Relaxed point defects in Ca4Ir6O19 (I23)

Each is one defect in a periodic cell, named by the atoms that it adds and removes. Nearby atoms may have rearranged, and its site needn't be the most stable one. Unless it was free, the lattice is the bulk crystal's, which may come from another functional.

One O vacancy (Ca8Ir12O37, net moment 0.1 μB), relaxed in r2SCAN:
57
Lattice="0 0 -9.0746 0 9.0746 0 9.0746 0 0" pbc="T T T"
O 6.461 2.943 -9.004
O 2.613 6.132 -9.004
O 4.537 4.537 -7.768
Ir 4.537 0 -7.586
O 4.415 1.949 -7.441
O 4.66 7.126 -7.441
Ca 1.9 1.9 -7.175
Ca 7.175 7.175 -7.175
O 1.634 4.415 -7.126
O 7.441 4.66 -7.126
O 6.132 0.071 -6.461
O 2.943 9.004 -6.461
O 9.004 2.613 -6.132
O 0.071 6.461 -6.132
Ir 0 4.537 -6.011
Ca 5.852 3.222 -5.852
Ca 3.222 5.852 -5.852
O 0 0 -5.796
O 1.949 1.634 -4.66
O 7.126 7.441 -4.66
Ir 3.064 0 -4.537
Ir 6.011 0 -4.537
O 4.537 1.307 -4.537
Ir 0 1.489 -4.537
O 1.307 4.537 -4.537
O 4.537 4.537 -4.537
O 7.768 4.537 -4.537
Ir 0 7.586 -4.537
O 4.537 7.768 -4.537
O 7.126 1.634 -4.415
O 1.949 7.441 -4.415
O 0 0 -3.278
Ca 3.222 3.222 -3.222
Ca 5.852 5.852 -3.222
Ir 0 4.537 -3.064
O 0.071 2.613 -2.943
O 9.004 6.461 -2.943
O 2.943 0.071 -2.613
O 6.132 9.004 -2.613
Ca 7.175 1.9 -1.9
O 7.441 4.415 -1.949
O 1.634 4.66 -1.949
Ca 1.9 7.175 -1.9
O 4.66 1.949 -1.634
O 4.415 7.126 -1.634
Ir 4.537 0 -1.489
O 4.537 4.537 -1.307
O 2.613 2.943 -0.071
O 6.461 6.132 -0.071
O 3.278 0 0
O 5.796 0 0
Ir 4.537 3.064 0
O 0 3.278 0
Ir 1.489 4.537 0
Ir 7.586 4.537 0
O 0 5.796 0
Ir 4.537 6.011 0
